Relaxed point defects in Pb3TiO5 (P21)

Each is one defect in a periodic cell, named by the atoms that it adds and removes. Nearby atoms may have rearranged, and its site needn't be the most stable one. Unless it was free, the lattice is the bulk crystal's, which may come from another functional.

Cr in place of one Ti atom (CrO80Pb48Ti15, atomic moments summing to 1.8 μB), relaxed in r2SCAN:
144
Lattice="10.918 -10.5599 -0.0431 -10.918 -10.5599 0.0431 -10.2474 0 -11.236" pbc="T T T"
Pb -15.607 -10.631 -11.161
Pb -10.152 -10.63 -11.176
Pb -4.685 -10.632 -11.202
Pb -10.161 -0.076 -11.18
Cr -7.694 -18.255 -10.976
O -13.476 -9.464 -11.004
O -8.018 -9.461 -11.023
O -2.549 -9.47 -11.048
O -18.913 -9.408 -10.981
Ti -13.153 -7.687 -10.963
Ti -7.685 -7.686 -10.985
Ti -2.219 -7.694 -11.009
O -11.359 -17.892 -10.68
O -16.893 -7.325 -10.658
O -11.378 -7.308 -10.67
O -5.908 -7.315 -10.701
O -1.173 -12.098 -10.067
O -17.565 -12.096 -10.001
O -12.102 -12.11 -10.017
O -6.641 -12.098 -10.039
O -8.558 -17.541 -9.586
O -14.086 -6.976 -9.553
O -8.597 -6.966 -9.566
O -3.134 -6.975 -9.592
O 1.318 -11.082 -9.052
O -15.068 -11.082 -8.978
O -9.608 -11.087 -8.998
O -4.144 -11.083 -9.021
Pb -12.984 -10.445 -8.675
Pb -7.528 -10.441 -8.692
Pb -2.065 -10.442 -8.714
Pb -18.437 -10.435 -8.645
Pb 0.455 -13.047 -8.468
Pb -10.344 -18.354 -8.421
Pb -4.931 -18.335 -8.412
Pb -10.465 -13.053 -8.429
Pb -15.924 -13.048 -8.409
Pb -5.007 -13.048 -8.45
Pb -10.369 -7.771 -8.395
Pb -4.909 -7.772 -8.419
Pb -7.834 -15.736 -8.174
Pb -2.397 -15.736 -8.171
Pb -2.378 -5.175 -8.183
Pb -7.85 -5.168 -8.145
O -11.217 -16.391 -7.84
O -5.75 -16.354 -7.846
O -11.229 -5.809 -7.819
O -5.768 -5.807 -7.845
O -12.239 -12.25 -7.259
O -6.779 -12.245 -7.28
O -1.321 -12.247 -7.304
O -6.78 -1.686 -7.282
O -8.717 -17.396 -6.827
O -3.271 -17.399 -6.829
O -8.735 -6.83 -6.796
O -3.271 -6.831 -6.832
O -4.007 -12.597 -6.168
O 1.451 -12.593 -6.193
O -4.007 -2.043 -6.17
O -9.467 -12.598 -6.145
Ti -7.689 -12.972 -5.864
Ti -2.23 -12.969 -5.884
O -1.891 -4.191 -5.854
Ti -7.69 -2.407 -5.863
O -7.355 -14.747 -5.829
O -1.901 -14.745 -5.846
Ti -13.147 -12.976 -5.843
O -7.357 -4.182 -5.823
Pb -5.226 -15.909 -5.662
Pb -5.228 -5.358 -5.665
Pb 0.242 -5.366 -5.706
Pb -5.023 -10.637 -5.561
Pb 0.435 -10.633 -5.584
Pb -10.693 -5.362 -5.636
Pb -5.022 -0.079 -5.566
Pb -10.483 -10.637 -5.545
Ti -2.559 -18.254 -5.364
O -13.81 -9.47 -5.36
O -8.349 -9.469 -5.387
O -2.891 -9.465 -5.409
O 2.571 -9.464 -5.435
Ti -2.56 -7.689 -5.369
Ti 2.904 -7.688 -5.398
Ti -8.024 -7.693 -5.335
O -6.237 -17.877 -5.067
O -6.246 -7.319 -5.059
O -0.783 -7.318 -5.083
O -11.7 -7.326 -5.029
O -12.437 -12.116 -4.379
O -6.975 -12.117 -4.4
O -1.517 -12.11 -4.422
O 3.94 -12.108 -4.444
O -3.472 -6.97 -3.95
O 1.991 -6.965 -3.981
O -3.467 -17.528 -3.947
O -8.927 -6.99 -3.899
O -9.943 -11.085 -3.363
O -4.482 -11.088 -3.381
O 0.977 -11.085 -3.406
O 6.435 -11.092 -3.429
Pb -7.858 -10.449 -3.06
Pb -2.401 -10.446 -3.079
Pb 3.059 -10.441 -3.104
Pb -13.32 -10.449 -3.039
Pb 5.571 -13.053 -2.851
Pb 0.214 -18.353 -2.779
Pb -5.24 -18.33 -2.783
Pb -5.336 -13.054 -2.806
Pb 0.119 -13.051 -2.827
Pb -10.8 -13.049 -2.79
Pb -5.248 -7.775 -2.78
Pb 0.216 -7.769 -2.808
Pb 2.737 -5.168 -2.556
Pb -2.702 -15.729 -2.522
Pb 2.717 -15.748 -2.523
Pb -2.731 -5.169 -2.53
O -6.1 -16.366 -2.208
O -0.619 -16.377 -2.22
O -6.114 -5.813 -2.201
O -0.648 -5.81 -2.226
O -1.657 -12.248 -1.662
O 3.802 -12.239 -1.684
O -1.651 -1.685 -1.658
O -7.112 -12.249 -1.64
O -3.601 -17.393 -1.191
O -3.614 -6.834 -1.192
O 1.852 -6.829 -1.214
O 1.842 -17.406 -1.145
O 6.575 -12.595 -0.57
O 1.119 -2.023 -0.551
O -4.345 -12.599 -0.524
O 1.114 -12.586 -0.548
Ti 2.891 -12.955 -0.264
O -2.235 -14.746 -0.206
O 3.222 -14.731 -0.219
Ti -8.023 -12.967 -0.222
Ti -2.566 -12.972 -0.243
O -2.235 -4.182 -0.202
O 3.227 -4.182 -0.225
Ti -2.566 -2.407 -0.243
Pb 5.322 -15.928 -0.058
Pb 5.358 -5.357 -0.071
Pb -0.073 -15.937 -0.034
Pb -0.107 -5.356 -0.048
